Relaxed structures from a DFT study of gaseous WOCl4(NCMe); name: (acetonitrile)tetrachlorooxotungsten

They can include metastable forms and fragments. An ion may have rearranged or come apart. Learned potentials proposed many of the starting structures.

The neutral form of WOCl4(NCMe) (2 C, 4 Cl, 3 H, 1 N, 1 O and 1 W atoms, singlet), relaxed in ωB97X-D3(BJ):
12
pbc="F F F"
W -1.818 1.045 -0.785
O -3.172 1.817 -1.372
Cl -0.823 2.813 0.303
Cl -0.388 1.407 -2.553
Cl -2.212 -1.067 -1.614
Cl -2.647 0.341 1.244
C 2.245 -1.291 0.969
C 1.064 -0.609 0.46
N 0.138 -0.074 0.061
H 2.349 -1.086 2.035
H 2.138 -2.364 0.812
H 3.127 -0.93 0.439

The cation of WOCl4(NCMe) (2 C, 4 Cl, 3 H, 1 N, 1 O and 1 W atoms, charge +1, doublet), relaxed in ωB97X-D3(BJ):
12
pbc="F F F"
W -1.927 0.999 -0.381
O -3.35 1.718 -0.841
Cl -0.991 2.687 0.711
Cl -0.714 1.491 -2.402
Cl -1.92 -0.704 -2.082
Cl -2.695 -0.403 1.155
C 2.361 -1.179 0.766
C 1.105 -0.551 0.395
N 0.116 -0.055 0.105
H 2.862 -0.566 1.517
H 2.16 -2.171 1.174
H 2.995 -1.267 -0.119

The anion of WOCl4(NCMe) (2 C, 4 Cl, 3 H, 1 N, 1 O and 1 W atoms, charge -1, doublet), relaxed in ωB97X-D3(BJ):
12
pbc="F F F"
W -0.822 1.7 -1.048
O -1.468 3.028 -1.831
Cl 1.235 2.406 -0.146
Cl -1.617 1.796 1.165
Cl -2.368 -0.051 -1.336
Cl 0.478 0.569 -2.654
C 0.568 -1.182 0.751
C 1.14 -2.349 1.417
N 1.59 -3.268 1.942
H 0.81 -0.276 1.307
H -0.517 -1.279 0.691
H 0.97 -1.094 -0.26

The neutral form of WOCl3(NCMe) (2 C, 3 Cl, 3 H, 1 N, 1 O and 1 W atoms, doublet), relaxed in ωB97X-D3(BJ):
11
pbc="F F F"
W 0.914 0.871 1.784
O 0.014 2.277 1.798
Cl 2.263 1.13 3.624
Cl 2.748 0.961 0.38
Cl -0.147 -0.929 2.774
C -1.178 -0.909 -2.131
C -0.553 -0.35 -0.943
N -0.062 0.086 -0.011
H -1.713 -1.82 -1.862
H -1.877 -0.181 -2.543
H -0.408 -1.136 -2.869

The cation of WOCl3(NCMe) (2 C, 3 Cl, 3 H, 1 N, 1 O and 1 W atoms, charge +1, singlet), relaxed in ωB97X-D3(BJ):
11
pbc="F F F"
W 0.982 0.808 1.819
O 0.028 2.155 1.687
Cl 2.174 1.259 3.622
Cl 2.702 0.927 0.399
Cl -0.161 -0.875 2.74
C -1.185 -0.876 -2.118
C -0.507 -0.4 -0.928
N 0.027 -0.024 0.011
H -1.733 -1.789 -1.877
H -1.881 -0.107 -2.46
H -0.446 -1.079 -2.895

The anion of WOCl3(NCMe) (2 C, 3 Cl, 3 H, 1 N, 1 O and 1 W atoms, charge -1, singlet), relaxed in ωB97X-D3(BJ):
11
pbc="F F F"
W 0.813 0.892 1.712
O -0.126 2.274 1.935
Cl 2.384 1.007 3.532
Cl 2.699 1.154 0.257
Cl -0.028 -1.099 2.749
C -1.154 -0.913 -2.096
C -0.592 -0.294 -0.905
N -0.141 0.194 0.036
H -2.059 -1.477 -1.861
H -1.385 -0.147 -2.84
H -0.411 -1.591 -2.52
